Relaxed surfaces of BN (P63mc)

Miller indices refer to the conventional cell with roughly a = 2.5 Å, c = 8.4 Å. A slab's termination, or an adsorbate's site, needn't be the most stable one. Unless it was free, the lattice is the bulk crystal's, which may come from another functional.

A (10-10) slab (20 B and 20 N atoms), relaxed in r2SCAN+D4:
40
Lattice="2.5432 0 0 0 8.3593 0 0 0 23.4582" pbc="T T F"
N 0 7.775 6.381
B 0 6.353 6.497
B 1.272 0.141 6.641
N 1.272 5.598 6.681
N 1.272 1.482 7.174
B 1.272 4.309 7.33
B 0 1.946 7.812
N 0 3.709 7.852
N 1.272 7.759 8.991
B 1.272 6.395 9.115
N 0 1.549 9.44
B 0 4.169 9.461
N 0 5.715 9.516
B 0 8.358 9.516
B 1.272 2.062 10.14
N 1.272 3.65 10.148
B 0 6.297 11.117
N 0 7.838 11.107
N 1.272 1.559 11.685
B 1.272 4.179 11.673
N 1.272 5.738 11.773
B 1.272 8.358 11.786
B 0 2.117 12.341
N 0 3.658 12.351
B 1.272 6.241 13.318
N 1.272 7.83 13.31
N 0 1.535 13.943
B 0 4.179 13.943
N 0 5.729 14.018
B 0 8.349 13.997
B 1.272 2.216 14.343
N 1.272 3.58 14.467
B 0 6.125 15.647
N 0 7.889 15.606
B 1.272 0.13 16.128
N 1.272 5.661 16.284
N 1.272 1.418 16.777
B 1.272 4.321 16.817
B 0 2.174 16.961
N 0 3.596 17.077

A (21-30) slab (52 B and 52 N atoms), relaxed in r2SCAN+D4:
104
Lattice="6.7286 0 0 0 8.3593 0 0 0 23.7244" pbc="T T F"
N 0.473 7.766 6.604
N 1.902 1.499 6.826
B 0.524 6.336 6.754
N 1.833 5.706 6.86
B 1.68 0.098 7.037
B 1.964 4.295 7.063
B 6.042 0.149 7.164
N 3.223 3.588 7.169
N 6.047 5.566 7.18
B 3.078 2.173 7.316
N 4.801 7.767 7.405
B 4.862 6.363 7.529
N 6.196 1.512 7.624
B 0.843 2.045 7.812
N 0.859 3.648 7.847
B 6.249 4.271 7.789
B 2.407 6.282 8.171
N 2.399 7.822 8.21
B 3.848 8.349 8.447
N 3.832 1.544 8.468
B 3.834 4.174 8.451
N 3.849 5.738 8.47
B 5.286 2.038 8.691
N 5.273 3.662 8.729
N 1.42 1.556 9.345
N 0.069 7.755 9.291
B 1.431 0.003 9.39
B 1.439 4.182 9.384
N 1.455 5.724 9.372
B 0.117 6.38 9.412
B 2.856 2.072 9.617
N 2.873 3.657 9.613
B 4.323 6.281 9.912
N 4.322 7.832 9.91
N 5.753 1.554 10.168
B 5.759 4.17 10.184
N 5.762 5.723 10.203
B 5.768 8.354 10.199
B 0.464 2.065 10.434
N 0.467 3.652 10.444
B 1.956 6.27 10.786
N 1.961 7.836 10.784
N 3.364 1.553 11.006
B 3.36 4.177 11
N 3.378 5.737 11.028
B 3.381 8.353 11.033
B 4.801 2.079 11.275
N 4.795 3.652 11.277
B 6.248 6.271 11.639
N 6.239 7.837 11.636
N 0.953 1.558 11.848
B 0.958 4.177 11.852
N 0.97 5.738 11.876
B 0.964 8.357 11.873
B 2.403 2.091 12.086
N 2.412 3.658 12.089
B 3.85 6.259 12.45
N 3.856 7.832 12.448
N 5.273 1.558 12.697
B 5.27 4.173 12.692
N 5.287 5.733 12.719
B 5.291 8.356 12.724
B 6.695 2.09 12.939
N 6.69 3.656 12.941
B 1.458 6.245 13.29
N 1.455 7.831 13.28
N 2.889 1.544 13.522
B 2.883 4.175 13.526
B 2.892 8.349 13.541
N 2.898 5.734 13.556
B 4.328 2.101 13.813
N 4.329 3.653 13.815
B 5.795 6.252 14.107
N 5.779 7.837 14.112
B 0.483 0.002 14.341
B 1.806 2.2 14.313
B 0.491 4.182 14.335
N 0.467 1.545 14.353
N 1.854 3.576 14.433
N 0.503 5.735 14.379
B 3.365 6.217 15.033
N 3.378 7.842 14.996
N 4.802 1.558 15.254
B 4.803 4.169 15.277
N 4.819 5.724 15.257
B 4.817 8.354 15.274
N 6.252 3.643 15.515
B 6.244 2.103 15.553
B 2.402 0.092 15.936
B 1.08 6.225 15.913
N 1.064 7.828 15.877
N 2.455 5.692 16.1
B 3.789 2.184 16.196
N 3.85 3.588 16.32
B 5.573 6.352 16.409
N 2.604 1.386 16.544
B 2.609 4.329 16.561
N 5.428 7.768 16.555
B 6.687 0.115 16.662
B 0.242 4.277 16.688
N 0.09 1.526 16.865
N 0.021 5.678 16.899
B 1.398 2.157 16.97
N 1.45 3.587 17.121

A (11-20) slab (36 B and 36 N atoms), relaxed in r2SCAN+D4:
72
Lattice="4.4049 0 0 0 8.3593 0 0 0 23.3527" pbc="T T F"
N 0.02 1.511 6.569
N 1.391 3.584 6.648
N 4.385 5.691 6.569
N 3.014 7.764 6.648
B 4.271 0.103 6.787
B 1.276 2.177 6.816
B 0.134 4.283 6.787
B 3.129 6.357 6.816
N 2.203 1.546 7.827
B 3.649 2.084 7.795
N 3.645 3.642 7.824
B 2.203 4.17 7.814
N 2.202 5.725 7.827
B 0.756 6.264 7.795
N 0.76 7.822 7.824
B 2.202 8.349 7.814
B 4.401 0 9.146
N 4.398 1.557 9.13
B 1.461 2.083 9.145
N 1.47 3.655 9.142
B 0.004 4.18 9.146
N 0.007 5.736 9.13
B 2.944 6.262 9.145
N 2.935 7.834 9.142
N 2.201 1.555 10.403
B 3.67 2.079 10.4
N 3.668 3.653 10.402
B 2.2 4.174 10.404
N 2.203 5.734 10.403
B 0.735 6.258 10.4
N 0.737 7.832 10.402
B 2.205 8.354 10.404
N 4.403 1.556 11.676
B 1.466 2.081 11.676
N 1.468 3.654 11.676
B 0.001 4.177 11.676
N 0.002 5.736 11.676
B 2.939 6.261 11.676
N 2.937 7.833 11.676
B 4.404 8.356 11.676
N 2.201 1.555 12.949
B 2.2 4.174 12.949
N 2.203 5.734 12.949
B 2.205 8.354 12.949
B 3.67 2.079 12.953
N 3.668 3.653 12.95
B 0.735 6.258 12.953
N 0.737 7.832 12.95
B 4.401 0 14.207
N 4.398 1.557 14.222
B 1.461 2.083 14.207
N 1.47 3.655 14.211
B 0.004 4.18 14.207
N 0.007 5.736 14.222
B 2.944 6.262 14.207
N 2.935 7.834 14.211
N 2.203 1.546 15.526
N 3.645 3.642 15.529
B 2.203 4.17 15.539
N 2.202 5.725 15.526
N 0.76 7.822 15.529
B 2.202 8.349 15.539
B 3.649 2.084 15.558
B 0.756 6.264 15.558
B 1.276 2.177 16.536
B 3.129 6.357 16.536
B 4.271 0.103 16.565
B 0.134 4.283 16.565
N 1.391 3.584 16.705
N 3.014 7.764 16.705
N 0.02 1.511 16.783
N 4.385 5.691 16.783
